Relaxed surfaces of BaAlInTe4 (I222)

Miller indices refer to the conventional cell with roughly a = 8.7 Å, b = 8.6 Å, c = 7.1 Å. A slab's termination, or an adsorbate's site, needn't be the most stable one. Unless it was free, the lattice is the bulk crystal's, which may come from another functional.

A (010) slab with H added as an adsorbate (2 Al, 2 Ba, 1 H, 2 In and 8 Te atoms, net moment 1 μB), relaxed in r2SCAN with the first 7 atoms held:
15
Lattice="6.969 0 0 0 8.7291 0 0 0 23.0952" pbc="T T F"
Te 5.433 2.805 6.591
Te 1.536 5.924 6.591
In 3.485 4.365 7.859
Al 0 4.365 8.052
Ba 0 0 8.384
Te 1.684 2.908 9.503
Te 5.285 5.821 9.503
Te 4.895 1.517 10.803
Te 1.825 7.316 11.192
H 6.322 1.294 12.08
Ba 3.48 4.396 12.226
Al 3.597 8.727 12.566
In 0.292 0.006 13.123
Te 5.122 7.13 13.986
Te 2.342 1.58 14.259

A (010) slab (2 Al, 2 Ba, 2 In and 8 Te atoms), relaxed in r2SCAN with the first 7 atoms held:
14
Lattice="6.969 0 0 0 8.7291 0 0 0 23.0952" pbc="T T F"
Te 5.433 2.805 6.591
Te 1.536 5.924 6.591
In 3.485 4.365 7.859
Al 0 4.365 8.052
Ba 0 0 8.384
Te 1.684 2.908 9.503
Te 5.285 5.821 9.503
Te 5.171 1.462 11.091
Te 1.803 7.276 11.09
Ba 3.48 4.365 12.212
Al 3.489 0.005 12.54
In 0.001 0.002 12.733
Te 1.95 1.561 14.003
Te 5.023 7.171 14
